Relaxed structures: Pm-3m KMgF3(100) on P4/nmm CaHI(001)

1 cell of KMgF3(100) on 1 of CaHI(001), with [001] along [100]; the film is strained by +1.6% and +1.6% in the plane and −0.6% along its normal. The learned potential PET-MAD placed the film on the substrate, for up to three pairs of terminations. DFT then relaxed up to 6 Å on each side of the interface, with the rest of the substrate held and the rest of the film rigid, and the same atoms of each slab alone.

The interface (6 Ca, 15 F, 6 H, 6 I, 5 K and 5 Mg atoms), relaxed in r2SCAN+rVV10:
43
Lattice="4.0116 0 0 0 4.0116 0 0 0 57.6" pbc="T T F"
I 2.009 4.011 6.84
Ca 0.002 2.004 8.432
H 0.002 0 9.645
H 2.004 2.005 9.645
Ca 2.006 0 10.857
I 0 2.006 12.429
I 2.006 0 15.614
Ca 0 2.006 17.186
H 0 0 18.4
H 2.006 2.006 18.4
Ca 2.006 0 19.615
I 0 2.006 21.187
I 2.006 0 24.372
Ca 4.011 2.007 25.943
H 4.011 0.002 27.152
H 2.005 2.007 27.152
Ca 2.005 0.002 28.369
I 4.011 2.009 29.918
F 0.004 0.057 33.003
F 2.01 2.064 33.002
Mg 0.004 2.064 33.105
K 2.007 0.059 34.97
F 0.006 2.065 35.032
F 0.007 0.06 36.987
Mg 0.007 2.066 37
F 2.013 2.067 36.986
K 2.013 0.06 38.962
F 0.007 2.066 38.962
F 0.007 0.06 40.925
Mg 0.007 2.066 40.925
F 2.013 2.066 40.925
K 2.013 0.06 42.888
F 0.007 2.066 42.888
F 0.007 0.06 44.85
Mg 0.007 2.066 44.85
F 2.013 2.066 44.85
K 2.01 0.057 46.804
F 0.006 2.066 46.82
F 0.007 0.061 48.78
Mg 0.005 2.066 48.798
F 2.012 2.066 48.779
K 2.013 0.059 50.665
F 0.005 2.067 50.759

The strained slab of Pm-3m KMgF3(100) alone (15 F, 5 K and 5 Mg atoms), relaxed in r2SCAN+rVV10:
25
Lattice="4.0116 0 0 0 4.0116 0 0 0 32" pbc="T T F"
F 0.005 0.063 7.12
F 2.013 2.068 7.122
Mg 0.008 2.069 7.227
K 2.015 0.062 9.093
F 0.008 2.068 9.153
F 0.009 0.062 11.111
Mg 0.01 2.069 11.119
F 2.015 2.068 11.11
K 2.017 0.062 13.083
F 0.011 2.068 13.083
F 0.011 0.062 15.046
Mg 0.011 2.068 15.046
F 2.017 2.068 15.046
K 2.017 0.062 17.008
F 0.011 2.068 17.008
F 0.011 0.062 18.971
Mg 0.011 2.068 18.971
F 2.017 2.068 18.971
K 2.014 0.058 20.924
F 0.01 2.068 20.941
F 0.011 0.062 22.9
Mg 0.008 2.068 22.918
F 2.015 2.068 22.9
K 2.016 0.061 24.786
F 0.008 2.069 24.88

The interface (6 Ca, 15 F, 6 H, 6 I, 5 K and 5 Mg atoms), relaxed in r2SCAN+rVV10:
43
Lattice="4.0116 0 0 0 4.0116 0 0 0 57.6" pbc="T T F"
I 2.009 4.011 6.816
Ca 0.002 2.004 8.409
H 0.002 0 9.621
H 2.004 2.005 9.621
Ca 2.006 0 10.833
I 0 2.006 12.405
I 2.006 0 15.59
Ca 0 2.006 17.162
H 0 0 18.377
H 2.006 2.006 18.377
Ca 2.006 0 19.591
I 0 2.006 21.163
I 2.006 0 24.348
Ca 0.001 2.006 25.919
H 0.001 0.001 27.122
H 2.007 2.007 27.119
Ca 2.007 0.001 28.331
I 0.004 2.007 29.906
F 2.113 2.019 33.023
K 0.111 0.015 33.141
F 2.117 0.013 35.008
F 0.11 2.019 35.009
Mg 2.117 2.019 34.984
K 0.112 0.013 36.982
F 2.117 2.019 36.962
F 2.118 0.013 38.934
F 0.112 2.019 38.934
Mg 2.118 2.019 38.934
K 0.112 0.013 40.897
F 2.118 2.019 40.897
F 2.118 0.013 42.859
F 0.112 2.019 42.859
Mg 2.118 2.019 42.859
K 0.112 0.013 44.822
F 2.118 2.019 44.822
F 2.114 0.014 46.793
F 0.111 2.018 46.795
Mg 2.119 2.022 46.786
K 0.109 0.012 48.808
F 2.116 2.019 48.751
Mg 2.114 2.02 50.678
F 2.112 0.014 50.785
F 0.107 2.018 50.781

The strained slab of Pm-3m KMgF3(100) alone (15 F, 5 K and 5 Mg atoms), relaxed in r2SCAN+rVV10:
25
Lattice="4.0116 0 0 0 4.0116 0 0 0 32" pbc="T T F"
F 2.121 2.021 7.12
K 0.116 0.013 7.216
F 2.121 0.015 9.106
F 0.116 2.02 9.105
Mg 2.122 2.021 9.077
K 0.117 0.014 11.075
F 2.122 2.021 11.059
F 2.123 0.015 13.03
F 0.117 2.021 13.03
Mg 2.123 2.021 13.03
K 0.117 0.015 14.992
F 2.123 2.021 14.992
F 2.123 0.015 16.955
F 0.117 2.021 16.955
Mg 2.123 2.021 16.955
K 0.117 0.015 18.917
F 2.123 2.021 18.917
F 2.119 0.016 20.889
F 0.116 2.02 20.891
Mg 2.125 2.023 20.881
F 2.121 2.021 22.846
K 0.114 0.014 22.903
Mg 2.12 2.021 24.774
F 2.117 0.016 24.881
F 0.113 2.02 24.877
